Relaxed point defects in Er2MgTe4 (Fd-3m)

Each is one defect in a periodic cell, named by the atoms that it adds and removes. Nearby atoms may have rearranged, and its site needn't be the most stable one. Unless it was free, the lattice is the bulk crystal's, which may come from another functional.

One interstitial H atom (Er16HMg8Te32, charge +1), loosely relaxed in r2SCAN+rVV10:
57
Lattice="0 12.3883 0 -12.3883 0 0 0 0 12.3883" pbc="T T T"
Te -9.373 0.027 0.022
Te -9.242 6.063 0.023
Er -6.192 6.193 0.006
Te -12.315 3.052 0.076
Te -3.159 6.257 0.078
Te -6.149 9.229 0.074
Mg -4.654 1.548 1.538
Mg -10.883 7.733 1.518
Te -12.315 0.093 3.039
Te -6.132 6.283 3.042
Te -3.143 9.271 3.039
Er -9.304 12.197 3.002
Te -9.384 3.131 3.142
Er -0.148 3.121 3.098
Er -3.096 6.237 3.117
Er -6.164 9.313 3.11
Te -6.292 12.36 3.137
Te -3.12 3.189 3.176
Te -0.053 6.142 3.172
Te -9.224 9.258 3.164
H -9.263 1.839 4.274
Mg -1.538 10.871 4.652
Mg -7.667 4.782 4.753
Te -9.242 0.022 6.063
Te -0.058 3.177 6.128
Te -6.268 9.376 6.147
Er -6.169 0.013 6.182
Te -3.15 0.09 6.245
Er -3.101 3.131 6.222
Te -3.048 6.167 6.156
Er -0.018 6.221 6.219
Er -9.303 9.317 6.209
Te -6.147 3.049 6.26
Te -9.362 6.291 6.306
Te -12.331 9.26 6.254
Mg -10.874 1.565 7.748
Mg -4.664 7.768 7.76
Te -6.15 0.081 9.214
Te -9.363 9.266 9.245
Er -3.105 0.009 9.288
Er -6.188 3.121 9.297
Te -3.156 3.053 9.254
Te -9.239 3.172 9.327
Er -9.302 6.221 9.343
Te -12.335 6.269 9.258
Er -0.02 9.308 9.296
Te -0.065 12.347 9.349
Te -6.267 6.16 9.364
Te -3.051 9.365 9.352
Mg -7.699 10.83 10.823
Mg -1.55 4.664 10.859
Er -9.284 3.032 12.296
Te -6.27 3.15 12.34
Te -0.068 9.37 12.333
Te -3.06 12.337 12.328
Er -0.043 0.014 12.379
Er -3.107 9.294 12.382

One interstitial H atom (Er16HMg8Te32, charge -1), relaxed in r2SCAN+rVV10:
57
Lattice="0 12.3883 0 -12.3883 0 0 0 0 12.3883" pbc="T T T"
Er -0.027 0.035 0.035
Er -9.335 3.112 0.04
Er -6.159 6.167 0.037
Er -3.083 9.248 0.042
Te -9.364 0.059 0.067
Te -12.366 3.064 0.127
Te -3.131 6.217 0.124
Te -6.136 9.218 0.066
Mg -4.748 1.446 1.441
Mg -10.737 7.845 1.446
Te -3.162 3.032 3.016
Te -12.319 6.263 3.027
Er -9.331 0.036 3.119
Te -12.36 0.127 3.064
Te -9.422 3.063 3.07
Te -6.069 6.221 3.066
Te -3.133 9.161 3.071
Er -6.16 9.251 3.119
Te -6.283 12.299 3.142
Te -9.208 9.376 3.151
Er -0.158 3.253 3.252
Er -2.942 6.036 3.25
Mg -7.747 4.647 4.642
H -1.558 4.642 4.645
Mg -1.547 10.837 4.64
Er -2.939 3.254 6.03
Er -0.155 6.038 6.036
Te -6.288 9.382 6.148
Te -9.202 12.297 6.147
Er -6.154 0.041 6.169
Te -3.125 0.129 6.216
Te -6.063 3.072 6.217
Te -9.42 6.22 6.227
Te -12.365 9.16 6.226
Er -9.335 9.249 6.178
Te -12.315 3.038 6.255
Te -3.159 6.27 6.258
Mg -10.739 1.453 7.839
Mg -4.746 7.846 7.843
Er -3.076 0.04 9.246
Te -6.129 0.064 9.221
Er -6.153 3.117 9.247
Te -3.124 3.07 9.155
Te -12.362 6.223 9.161
Te -9.361 9.22 9.229
Er -9.332 6.17 9.255
Er -0.023 9.252 9.255
Te -9.202 3.145 9.381
Te -6.284 6.146 9.377
Te -3.049 9.38 9.382
Te -0.047 12.3 9.375
Mg -1.548 4.646 10.837
Mg -7.745 10.838 10.838
Te -6.288 3.141 12.295
Te -9.207 6.141 12.304
Te -0.054 9.376 12.304
Te -3.053 12.294 12.295
